Relaxed structures from a DFT study of interstitial H in a stack of orthorhombic Hf0.5Zr0.5O2 between TiN(111) electrodes with 5.6 more O per nm²

They can include metastable forms and reference structures, such as a clean host or a free molecule. Learned potentials proposed many of the starting structures, and made any amorphous part.

A periodic cell (HHf36N60O162Ti80Zr36), relaxed in r2SCAN:
375
Lattice="15.1531 0 0 0 10.5307 0 -0.4786 1.3889 25.1728" pbc="T T T"
Ti 1.711 2.518 0.03
Ti 4.656 2.583 0.026
Ti 7.679 2.551 0.019
Ti 9.149 5.105 0.038
Ti 6.144 5.22 0.009
Ti 12.271 5.277 -0.001
Ti 1.681 7.793 0.043
Ti 7.716 7.822 0.014
Ti 10.708 7.841 0.025
Ti 4.639 7.858 0.018
Ti 9.168 10.371 0.044
Ti 3.196 5.148 0.076
Ti 3.159 10.392 0.052
N 13.759 0.867 1.043
N 12.231 3.482 0.989
N 1.656 0.796 1.131
N 4.671 0.811 1.131
N 7.678 0.798 1.139
N 10.701 0.803 1.092
N 0.168 3.459 1.073
N 6.176 3.454 1.13
N 10.725 6.043 1.071
N 1.64 6.053 1.12
N 7.68 6.068 1.138
N 13.766 6.114 1.094
N 0.122 8.728 1.077
N 6.185 8.716 1.118
N 12.25 8.744 1.082
N 3.176 3.426 1.174
N 9.175 3.401 1.168
N 4.675 6.095 1.152
N 3.159 8.687 1.172
N 9.205 8.668 1.162
Ti 12.256 1.729 2.245
Ti 13.767 4.335 2.237
Ti 0.111 1.694 2.266
Ti 3.151 1.69 2.314
Ti 6.179 1.695 2.329
Ti 9.203 1.682 2.303
Ti 1.643 4.321 2.293
Ti 4.682 4.32 2.344
Ti 7.68 4.302 2.338
Ti 10.718 4.303 2.27
Ti 0.103 6.964 2.279
Ti 3.182 6.966 2.334
Ti 6.175 6.957 2.327
Ti 9.209 6.954 2.308
Ti 12.256 6.985 2.284
Ti 1.641 9.591 2.29
Ti 4.675 9.581 2.324
Ti 7.696 9.568 2.336
Ti 10.72 9.586 2.285
Ti 13.757 9.622 2.263
N 1.638 2.582 3.536
N 10.724 2.574 3.531
N 13.759 2.588 3.498
N 0.115 5.211 3.515
N 12.245 5.211 3.501
N 1.628 7.841 3.531
N 10.733 7.837 3.537
N 13.758 7.856 3.513
N 0.114 10.487 3.52
N 12.247 10.493 3.503
N 4.679 2.565 3.58
N 7.692 2.554 3.588
N 3.162 5.209 3.569
N 6.179 5.189 3.592
N 9.206 5.184 3.559
N 4.681 7.829 3.586
N 7.696 7.817 3.581
N 3.156 10.473 3.554
N 6.182 10.457 3.577
N 9.203 10.461 3.561
Ti 13.755 0.832 4.747
Ti 1.621 0.838 4.777
Ti 4.665 0.813 4.824
Ti 7.68 0.795 4.837
Ti 10.744 0.812 4.769
Ti 9.209 3.444 4.809
Ti 0.109 3.462 4.761
Ti 3.162 3.457 4.804
Ti 12.257 3.47 4.763
Ti 1.623 6.093 4.779
Ti 7.696 6.067 4.821
Ti 10.729 6.074 4.78
Ti 13.759 6.086 4.751
Ti 0.112 8.731 4.763
Ti 3.158 8.72 4.793
Ti 6.19 8.71 4.832
Ti 9.211 8.719 4.799
Ti 12.253 8.741 4.763
Ti 6.193 3.436 4.851
Ti 4.677 6.077 4.857
N 12.241 1.729 5.941
N 13.75 4.329 5.947
N 0.112 6.976 5.939
N 12.252 6.989 5.932
N 1.619 9.631 5.936
N 10.744 9.635 5.929
N 6.18 1.629 6.049
N 0.126 1.717 5.962
N 3.15 1.723 5.956
N 9.216 1.687 6.004
N 7.72 4.286 6.009
N 1.626 4.362 5.956
N 10.733 4.36 5.955
N 9.238 6.939 5.983
N 3.132 7.008 5.956
N 7.713 9.548 6.033
N 4.638 9.574 5.999
N 13.753 9.611 5.957
N 4.67 4.324 6.064
N 6.176 6.877 6.085
Ti 1.694 2.629 7.043
Ti 10.732 2.629 7.048
Ti 0.088 5.234 7.037
Ti 12.233 5.241 7.032
Ti 1.64 7.893 7.026
Ti 10.758 7.913 7.025
Ti 0.109 10.501 7.049
Ti 3.101 10.519 7.048
Ti 12.22 10.513 7.039
Ti 4.644 2.547 7.104
Ti 13.759 2.576 7.054
Ti 9.227 5.21 7.12
Ti 3.1 5.302 7.078
Ti 4.616 7.838 7.135
Ti 7.72 7.752 7.113
Ti 13.76 7.843 7.054
Ti 6.172 10.338 7.13
Ti 9.26 10.465 7.086
Ti 7.673 2.515 7.197
Ti 6.272 5.049 7.222
O 1.502 6.181 8.249
O 10.782 6.193 8.243
O 1.58 0.906 8.302
O 10.746 0.892 8.263
H 6.126 2.695 8.345
O 3.153 3.536 8.287
O 12.317 3.533 8.309
O 3.07 8.832 8.261
O 12.299 8.798 8.3
O 7.571 0.606 8.52
O 13.922 0.803 8.486
O -0.028 3.435 8.509
O 7.701 6.098 8.476
O 13.915 6.062 8.482
O 6.341 8.565 8.514
O 9.353 8.591 8.457
O -0.044 8.699 8.523
O 4.519 0.583 8.579
O 9.4 3.279 8.577
O 4.196 6.331 8.592
O 5.813 4.687 9.258
Hf 0.536 1.819 9.826
Hf 7.946 4.283 9.815
Hf 13.487 4.422 9.775
Hf 5.907 6.728 9.826
Hf 0.549 7.051 9.815
Hf 8.044 9.457 9.85
Hf 13.478 9.684 9.779
Hf 5.853 1.464 9.96
Hf 10.591 1.97 10.014
Hf 3.602 4.57 9.985
Hf 10.636 7.185 10.018
Hf 3.338 9.803 10.039
O 9.372 5.705 10.609
O 12.15 5.805 10.622
O 12.092 11.074 10.619
O 1.939 3.155 10.656
O 1.865 8.419 10.669
O 7.227 2.619 10.816
O 12.044 3.247 10.834
O 2.06 5.863 10.782
O 4.619 8.382 10.791
O 12.059 8.514 10.834
O 9.322 11.05 10.756
O 1.946 0.605 10.864
O 4.672 3.033 10.918
O 7.196 7.891 10.907
O 6.756 10.488 10.994
O 14.551 3.188 11.129
O 14.669 5.813 11.115
O 14.534 8.447 11.148
O 9.465 8.595 11.14
O 14.607 11.075 11.107
O 9.488 3.277 11.301
O 7.036 5.412 11.287
O 4.604 5.922 11.344
O 4.459 11.123 11.304
Zr 10.859 9.985 12.046
Zr 13.068 1.893 12.131
Zr 3.121 2.088 12.129
Zr 1.018 4.538 12.117
Zr 10.866 4.67 12.072
Zr 3.139 7.34 12.091
Zr 13.086 7.187 12.159
Zr 0.931 9.794 12.175
O 10.617 6.763 12.269
Zr 8.368 6.9 12.303
Zr 8.443 1.686 12.397
Zr 5.576 4.353 12.491
Zr 5.489 9.552 12.459
O 12.431 5.619 13.345
O 1.673 3.035 13.434
O 6.93 3.077 13.45
O 11.861 3.166 13.386
O 2.176 5.815 13.415
O 1.673 8.291 13.435
O 11.919 8.493 13.399
O 12.323 10.944 13.389
O 6.88 8.331 13.451
O 7.059 10.973 13.469
O 2.136 11.072 13.456
O 7.148 5.746 13.639
O 4.342 7.878 13.731
O 9.642 10.483 13.672
O 4.341 2.618 13.767
O 9.742 5.096 13.81
O 14.218 2.402 13.881
O -0.153 5.035 13.891
O 14.23 7.676 13.881
O -0.215 10.325 13.884
O 9.219 2.504 14.106
O 9.173 7.781 14.091
O 4.718 10.459 14.127
O 4.761 5.192 14.153
Hf 10.907 6.838 14.521
Hf 10.934 1.57 14.593
Hf 13.292 4.17 14.636
Hf 0.739 1.537 14.703
Hf 3.06 4.194 14.662
Hf 0.754 6.784 14.683
Hf 3.038 9.459 14.667
Hf 8.13 9.461 14.709
Hf 13.262 9.457 14.671
Hf 5.865 1.579 14.753
Hf 8.149 4.213 14.777
Hf 5.865 6.863 14.8
O 12.227 5.587 15.829
O 11.88 2.941 15.884
O 11.859 8.205 15.878
O 12.223 10.838 15.903
O 1.773 2.922 15.958
O 6.817 2.951 16.019
O 2.125 5.564 15.961
O 1.768 8.188 15.965
O 6.83 8.231 16.031
O 2.112 10.821 15.989
O 7.167 10.848 15.999
O 7.158 5.571 16.087
O 9.85 6.308 16.334
O 9.859 1.038 16.38
O 4.131 3.678 16.443
O 14.254 3.661 16.442
O -0.258 6.281 16.439
O 4.147 8.935 16.419
O 14.26 8.934 16.434
O -0.27 1.012 16.458
O 4.814 1.086 16.533
O 9.182 3.686 16.51
O 9.179 8.977 16.474
O 4.808 6.356 16.555
Zr 10.876 4.575 17.133
Zr 13.222 7.187 17.148
Zr 13.214 1.908 17.194
Zr 0.754 4.541 17.249
Zr 10.844 9.818 17.196
Zr 3.139 1.927 17.283
Zr 8.232 1.905 17.257
Zr 5.763 4.549 17.317
Zr 3.136 7.2 17.278
Zr 8.253 7.162 17.266
Zr 0.743 9.811 17.284
Zr 5.783 9.82 17.277
O 11.848 3.19 18.448
O 12.229 5.825 18.399
O 11.874 8.453 18.453
O 7.166 11.129 18.55
O 12.218 11.096 18.51
O 1.773 3.23 18.572
O 6.838 3.245 18.605
O 2.109 5.855 18.564
O 7.168 5.885 18.595
O 1.792 8.502 18.579
O 6.818 8.51 18.614
O 2.099 11.137 18.59
O 14.269 2.51 18.93
O 9.814 5.18 18.86
O 14.272 7.816 18.917
O 9.214 2.523 19.007
O 4.17 2.566 19.035
O -0.285 5.169 18.972
O 4.173 7.829 19.033
O 9.241 7.813 18.975
O -0.279 10.424 19.034
O 4.75 10.449 19.017
O 9.819 10.427 18.951
O 4.746 5.179 19.052
Hf 13.183 4.246 19.679
Hf 10.926 6.879 19.702
Hf 13.188 9.498 19.742
Hf 5.839 1.648 19.784
Hf 10.874 1.631 19.753
Hf 0.72 1.651 19.812
Hf 3.099 4.269 19.843
Hf 8.242 4.296 19.796
Hf 0.715 6.906 19.758
Hf 5.836 6.919 19.808
Hf 3.143 9.531 19.84
Hf 8.206 9.522 19.809
O 12.199 5.583 20.92
O 11.858 2.962 21.027
O 11.838 8.233 21.025
O 7.133 5.554 21.121
O 7.139 10.835 21.092
O 12.218 10.907 21.121
O 1.714 2.965 21.168
O 6.776 2.962 21.21
O 2.093 5.612 21.17
O 1.696 8.239 21.176
O 6.821 8.199 21.24
O 2.14 10.862 21.18
O 14.225 3.628 21.339
O 9.728 6.222 21.259
O -0.327 6.333 21.404
O 14.18 8.951 21.418
O 4.776 11.546 21.446
O 9.755 11.497 21.386
O 9.247 3.603 21.456
O 4.755 6.285 21.456
O 9.244 8.857 21.487
O -0.298 11.537 21.523
O 4.13 3.632 21.558
O 4.143 8.87 21.559
Zr 8.224 1.911 22.241
Zr 10.837 9.803 22.224
Zr 3.167 1.911 22.277
Zr 13.283 2.051 22.327
Zr 10.862 4.668 22.276
Zr 3.141 7.106 22.32
Zr 8.26 7.053 22.302
Zr 0.617 9.788 22.259
Zr 0.48 4.682 22.354
Zr 5.704 4.66 22.394
Zr 5.714 9.899 22.387
Zr 13.283 7.229 22.491
O 11.723 6.24 23.3
O 14.067 5.465 23.597
O 11.82 3.195 23.725
O -0.311 3.009 23.823
O 9.54 5.353 23.764
O 7.003 5.811 23.794
O -0.284 8.396 23.818
O 11.813 8.743 23.751
O 7.154 11.013 23.791
O 5.69 3.191 23.927
O 1.439 5.708 23.913
O 4.199 5.72 23.884
O 5.692 8.479 23.945
O 1.203 10.907 23.932
O 10.195 10.903 23.948
O 4.194 10.976 23.878
O 13.287 11.149 23.879
O 8.625 2.872 24.001
O 2.709 2.978 23.979
O 8.681 8.2 23.992
O 2.693 8.282 23.969
Ti 13.362 4.021 25.067
Ti -0.365 6.618 25.099
Ti 13.285 9.266 25.105
Ti -0.314 11.89 25.141
Ti 11.748 11.882 25.143
Ti 10.145 3.937 25.158
Ti 5.693 11.873 25.165
